Relaxed structures from a DFT study of these cases:
- interstitial He in TiSi2 (Fddd)
- a neutral Si vacancy in TiSi2 (Fddd)
- He trapped at a vacancy of Si in TiSi2 (Fddd)
- a neutral Ti vacancy in TiSi2 (Fddd)
- He trapped at a vacancy of Ti in TiSi2 (Fddd)
- He migration by the interstitial mechanism in TiSi2 (Fddd)

They can include metastable forms, forms that only their symmetry keeps from distorting, and reference structures, such as a clean host or a free molecule. Many lattices were held, and may come from another functional. Learned potentials proposed many of the starting structures, and made any amorphous part.

A supercell (1 He, 64 Si and 32 Ti atoms), relaxed in r2SCAN:
97
Lattice="0 8.2339 8.5237 0 -8.2339 8.5237 9.5627 -8.2339 0" pbc="T T T"
Si 8.385 -8.955 2.143
Ti 8.402 -6.148 2.137
Si 5.984 -4.795 2.12
Si 3.581 -3.378 2.129
Ti 1.197 -2.059 2.132
Si 1.2 0.717 2.138
Si 6.229 -7.336 2.257
Ti 4.8 -8.225 4.239
Si 2.39 -1.336 4.248
Si 7.185 -9.581 4.264
Si 7.255 -6.868 4.347
Si 4.792 -5.446 4.268
Ti 2.395 -4.12 4.259
Ti 7.175 -4.117 4.266
Si 0.006 -2.779 4.264
Si 4.787 -2.773 4.252
Ti 0.009 -0.004 4.272
Si 2.389 1.349 4.259
Si 0.018 2.789 4.274
Si 8.379 -13.064 6.388
Ti 8.372 -10.294 6.392
Si 5.975 -8.944 6.385
Si 3.587 -7.533 6.395
Si 8.396 -7.544 6.422
Ti 1.202 -6.186 6.384
Ti 5.978 -6.178 6.399
Si 3.583 -4.854 6.387
Si 8.368 -4.839 6.397
Si 1.198 -3.406 6.393
Si 5.977 -3.408 6.382
Ti 3.571 -2.074 6.357
Ti 8.357 -2.061 6.402
Si 1.202 -0.73 6.389
Si 5.983 -0.691 6.369
Si 3.584 0.698 6.367
Ti 1.198 2.054 6.394
Si 1.192 4.83 6.396
Si 4.853 -1.54 8.381
Si 4.736 1.472 8.434
Si 7.188 -13.669 8.514
Ti 4.781 -12.335 8.52
Si 7.166 -10.999 8.513
Si 4.787 -9.572 8.528
Ti 2.393 -8.228 8.54
Ti 7.171 -8.241 8.522
Si 0.002 -6.895 8.526
Si 4.784 -6.902 8.521
Si 9.556 -6.878 8.519
Si 2.392 -5.454 8.525
Si 7.179 -5.471 8.524
Ti 4.792 -4.154 8.514
Ti 0.005 -4.112 8.53
Ti 9.559 -4.111 8.525
Si 2.398 -2.793 8.526
Si 7.192 -2.815 8.522
Si 9.538 -1.351 8.549
Si 0.005 -1.337 8.528
Ti 2.394 0.021 8.483
Ti 7.151 -0.004 8.539
Si 2.364 2.805 8.517
Si 2.381 5.469 8.53
Si 4.341 -0.21 10.188
Si 8.334 -11.639 10.646
Si 5.981 -7.516 10.649
Ti 6.001 -2.067 10.646
Si 1.17 0.758 10.625
Ti 5.979 -10.286 10.653
Si 3.589 -8.952 10.655
Si 8.359 -8.957 10.657
Ti 3.592 -6.206 10.653
Ti 8.375 -6.18 10.656
Si 1.2 -4.853 10.657
Si 5.992 -4.857 10.655
Si 3.628 -3.557 10.653
Si 8.377 -3.409 10.664
Ti 1.154 -2.094 10.67
Ti 3.577 2.109 10.652
Si 1.183 3.406 10.662
He 2.723 -1.332 10.862
Si 9.521 -11.047 12.789
Si 7.169 -9.58 12.784
Ti 4.784 -8.23 12.775
Si 7.176 -6.897 12.78
Si 4.78 -5.447 12.777
Ti 2.385 -4.104 12.782
Ti 7.174 -4.117 12.785
Si 4.745 -2.743 12.754
Ti 0.003 0.001 12.788
Si 2.405 1.276 12.762
Si 0.004 2.777 12.787
Si 2.231 -1.367 13.019
Si 8.356 -7.512 14.927
Ti 5.988 -6.168 14.899
Si 3.584 -4.833 14.91
Si 5.979 -3.399 14.902
Ti 3.598 -2.071 14.945
Si 1.128 -0.675 14.998

A supercell (1 He, 64 Si and 32 Ti atoms), relaxed in r2SCAN:
97
Lattice="0 8.2339 8.5237 0 -8.2339 8.5237 9.5627 -8.2339 0" pbc="T T T"
Si 8.361 -8.938 2.13
Ti 8.365 -6.181 2.127
Si 5.978 -4.838 2.132
Si 3.596 -3.376 2.143
Ti 1.192 -2.007 2.134
Si 1.196 0.721 2.13
Si 9.558 -10.984 4.266
Si 7.171 -9.572 4.265
Si 7.165 -6.886 4.252
Si 4.784 -5.452 4.272
Si 9.552 -5.471 4.262
Ti 2.401 -4.105 4.287
Ti 7.169 -4.117 4.265
Si 4.781 -2.772 4.273
Si 2.394 -1.333 4.271
Ti 0.002 0 4.258
Ti 4.783 0.005 4.268
Si 2.391 1.342 4.263
Si 8.364 -13.063 6.404
Ti 8.368 -10.288 6.406
Si 5.968 -8.958 6.388
Si 3.592 -7.523 6.391
Si 8.34 -7.525 6.357
Ti 1.196 -6.178 6.39
Ti 5.977 -6.18 6.393
Si 3.589 -4.843 6.4
Si 8.363 -4.836 6.391
Si 1.192 -3.396 6.398
Si 5.977 -3.405 6.395
Ti 3.584 -2.059 6.396
Ti 8.368 -2.058 6.395
Si 1.188 -0.713 6.399
Si 5.97 -0.708 6.4
Si 3.581 0.717 6.396
Ti 1.191 2.063 6.387
Si 1.199 4.836 6.393
Si 7.17 -13.693 8.525
Si 7.166 -11.007 8.53
Si 4.781 -9.568 8.533
Ti 2.388 -8.231 8.521
Ti 7.158 -8.231 8.505
Si 9.508 -6.959 8.458
Si 0.002 -6.89 8.521
Si 4.774 -6.893 8.52
Si 2.394 -5.465 8.523
Si 7.168 -5.452 8.52
Ti 0.004 -4.119 8.532
Ti 4.789 -4.125 8.521
Ti 9.556 -4.113 8.512
Si 2.407 -2.792 8.515
Si 7.167 -2.773 8.518
Si 4.781 -1.346 8.521
Si 9.559 -1.335 8.518
Ti 2.383 0.025 8.522
Ti 7.171 0 8.52
Si 4.785 1.333 8.52
Si 2.413 2.81 8.489
Ti 4.773 4.118 8.528
Si 2.387 5.473 8.535
Si 0.002 -1.341 8.561
Si 1.241 1.384 10.5
Si 5.96 -7.504 10.649
Ti 1.226 -2.201 10.648
Si 3.598 -0.735 10.639
Si 8.353 -11.653 10.652
Ti 5.966 -10.297 10.664
Si 8.208 -8.96 10.668
Si 3.584 -8.938 10.659
Ti 3.587 -6.181 10.656
Ti 8.368 -6.176 10.656
Si 1.189 -4.895 10.659
Si 5.981 -4.838 10.656
Si 3.608 -3.433 10.654
Si 8.348 -3.376 10.652
Ti 5.971 -2.055 10.655
Si 5.979 0.721 10.651
Ti 3.613 2.076 10.655
Si 1.166 3.672 10.697
He 1.005 -0.526 11.115
Si 9.549 -11.013 12.793
Si 7.146 -9.603 12.811
Ti 9.559 -8.195 12.765
Si 7.165 -6.888 12.791
Si 4.787 -5.46 12.781
Si 9.556 -5.428 12.809
Ti 2.39 -4.131 12.779
Ti 7.176 -4.112 12.79
Si 4.793 -2.785 12.794
Si 2.459 -1.4 12.829
Ti 4.785 -0.004 12.782
Si 2.4 1.297 12.788
Si 8.364 -7.508 14.916
Ti 5.978 -6.175 14.915
Si 3.603 -4.836 14.903
Si 5.981 -3.404 14.923
Ti 3.596 -2.069 14.936
Si 1.196 -0.724 14.905

A supercell (1 He, 63 Si and 32 Ti atoms), relaxed in r2SCAN:
96
Lattice="0 8.2339 8.5237 0 -8.2339 8.5237 9.5627 -8.2339 0" pbc="T T T"
Ti 4.782 -4.122 0.004
Si 8.366 -8.959 2.127
Si 5.972 -4.827 2.134
Si 3.58 -3.392 2.133
Ti 1.191 -2.067 2.141
Si 1.18 0.715 2.14
Ti 8.396 -6.149 2.16
He 9.32 -5.57 3.73
Si 7.174 -9.582 4.267
Ti 4.789 -8.231 4.259
Si 7.143 -6.933 4.254
Si 4.774 -5.457 4.261
Ti 2.39 -4.123 4.266
Ti 7.126 -4.097 4.274
Si 0.001 -2.819 4.268
Si 4.766 -2.767 4.268
Si 2.391 -1.336 4.267
Ti 0.002 -0.07 4.265
Ti 4.761 0.018 4.261
Si 2.32 1.378 4.261
Si 8.368 -13.072 6.398
Ti 8.374 -10.297 6.394
Si 5.981 -8.958 6.39
Si 3.582 -7.523 6.388
Si 8.401 -7.46 6.358
Ti 1.193 -6.179 6.391
Ti 5.969 -6.178 6.394
Si 3.59 -4.831 6.386
Si 8.372 -4.828 6.416
Si 1.205 -3.405 6.401
Si 5.978 -3.394 6.403
Ti 3.587 -2.061 6.399
Ti 8.358 -2.051 6.395
Si 1.198 -0.732 6.401
Si 5.968 -0.706 6.388
Si 3.57 0.721 6.388
Ti 1.192 2.067 6.412
Si 1.159 4.782 6.365
Si 7.178 -13.69 8.539
Ti 9.561 -12.347 8.52
Si 7.17 -11.008 8.526
Si 4.782 -9.58 8.525
Ti 2.388 -8.234 8.53
Ti 7.183 -8.224 8.51
Si 0 -6.898 8.528
Si 4.788 -6.9 8.523
Si 2.426 -5.491 8.486
Si 7.191 -5.449 8.515
Ti 4.79 -4.111 8.52
Si 2.399 -2.769 8.531
Si 7.173 -2.774 8.527
Si 0.006 -1.338 8.528
Si 4.785 -1.335 8.521
Si 9.562 -1.341 8.525
Ti 2.39 0.003 8.525
Ti 7.173 -0.004 8.525
Si 0.003 1.343 8.541
Si 4.776 1.341 8.521
Si 2.386 2.779 8.527
Ti 0.001 4.125 8.543
Si 2.381 5.458 8.518
Si 1.357 -4.769 10.517
Si 5.971 0.715 10.645
Si 8.364 -11.628 10.67
Ti 5.977 -10.298 10.662
Si 3.58 -8.963 10.659
Si 8.361 -8.96 10.656
Si 5.985 -7.518 10.657
Ti 3.599 -6.181 10.654
Ti 8.364 -6.178 10.663
Si 5.986 -4.84 10.655
Si 3.622 -3.384 10.655
Si 8.36 -3.404 10.662
Ti 1.198 -2.072 10.67
Ti 5.977 -2.06 10.653
Si 3.588 -0.716 10.658
Si 1.192 0.703 10.665
Ti 3.584 2.061 10.655
Si 1.195 3.396 10.661
Si 9.556 -11.039 12.803
Si 7.167 -9.572 12.789
Ti 9.56 -8.256 12.791
Si 7.173 -6.898 12.793
Si 4.784 -5.454 12.791
Ti 2.429 -4.098 12.783
Ti 7.173 -4.121 12.791
Si 4.801 -2.768 12.792
Si 2.391 -1.339 12.797
Si 2.385 1.333 12.784
Si -0.001 2.768 12.789
Si 8.369 -7.518 14.917
Ti 5.981 -6.171 14.923
Si 3.587 -4.833 14.923
Si 5.98 -3.398 14.922
Ti 3.586 -2.069 14.916
Si 1.197 -0.727 14.923

A supercell (1 He, 64 Si and 31 Ti atoms), relaxed in r2SCAN:
96
Lattice="0 8.2339 8.5237 0 -8.2339 8.5237 9.5627 -8.2339 0" pbc="T T T"
Ti 4.782 -4.117 -0.001
Si 8.431 -8.916 2.138
Ti 8.367 -6.143 2.105
Si 5.979 -4.832 2.135
Si 3.585 -3.402 2.135
Ti 1.197 -2.092 2.104
Si 1.132 0.68 2.139
Si 7.15 -6.871 4.244
Si 2.415 -1.364 4.243
Si 7.15 -9.598 4.279
Ti 4.8 -8.235 4.261
Si 4.797 -5.457 4.26
Ti 2.391 -4.131 4.263
Ti 7.173 -4.103 4.263
Si 0.001 -2.827 4.261
Si 4.768 -2.777 4.26
He 0.001 -0.001 4.261
Ti 4.764 0 4.261
Si 2.414 1.363 4.279
Si 0 2.825 4.261
Si 8.37 -13.078 6.391
Ti 8.367 -10.325 6.417
Si 5.981 -8.944 6.403
Si 8.432 -7.553 6.383
Si 3.585 -7.512 6.387
Ti 1.205 -6.18 6.383
Ti 5.996 -6.194 6.388
Si 8.366 -4.854 6.387
Si 3.59 -4.84 6.387
Si 1.198 -3.38 6.387
Si 5.974 -3.394 6.387
Ti 8.359 -2.054 6.383
Ti 3.568 -2.04 6.388
Si 1.133 -0.681 6.383
Si 5.979 -0.722 6.387
Si 3.583 0.711 6.403
Ti 1.197 2.091 6.418
Si 1.194 4.844 6.391
Si 7.167 -13.703 8.51
Ti 9.558 -12.351 8.523
Si 7.167 -10.999 8.536
Si 4.782 -9.582 8.523
Ti 2.385 -8.231 8.517
Ti 7.179 -8.231 8.528
Si 0.007 -6.904 8.508
Si 4.782 -6.906 8.523
Si 9.557 -6.904 8.538
Si 2.384 -5.462 8.521
Si 7.18 -5.462 8.525
Ti 4.782 -4.117 8.523
Si 2.384 -2.772 8.525
Si 7.18 -2.772 8.521
Si 0.008 -1.329 8.539
Si 4.782 -1.328 8.523
Si 9.557 -1.33 8.508
Ti 2.385 -0.003 8.528
Ti 7.178 -0.003 8.517
Si 4.782 1.348 8.523
Si 2.397 2.765 8.536
Ti 0.006 4.117 8.523
Si 2.397 5.469 8.51
Si 3.583 -8.944 10.643
Si 5.981 0.71 10.643
Si 8.37 -11.624 10.654
Ti 5.978 -10.294 10.656
Si 8.366 -8.948 10.661
Si 5.98 -7.512 10.659
Ti 3.568 -6.194 10.658
Ti 8.36 -6.18 10.663
Si 1.198 -4.854 10.659
Si 5.974 -4.84 10.658
Si 3.59 -3.394 10.659
Si 8.366 -3.38 10.659
Ti 1.204 -2.055 10.663
Ti 5.996 -2.04 10.658
Si 3.584 -0.722 10.659
Si 1.198 0.713 10.661
Ti 3.586 2.06 10.656
Si 1.194 3.39 10.654
Si 7.171 -9.576 12.78
Si 7.171 -6.892 12.789
Si 4.768 -5.456 12.786
Ti 2.39 -4.104 12.782
Ti 7.174 -4.131 12.782
Si 0 -2.784 12.785
Si 4.796 -2.778 12.786
Si 2.392 -1.343 12.79
Ti 0.001 0 12.785
Si 2.393 1.342 12.781
Si 0.001 2.784 12.785
Si 8.366 -7.52 14.909
Ti 5.978 -6.173 14.914
Si 3.585 -4.832 14.911
Si 5.979 -3.402 14.911
Ti 3.587 -2.06 14.914
Si 1.197 -0.714 14.909
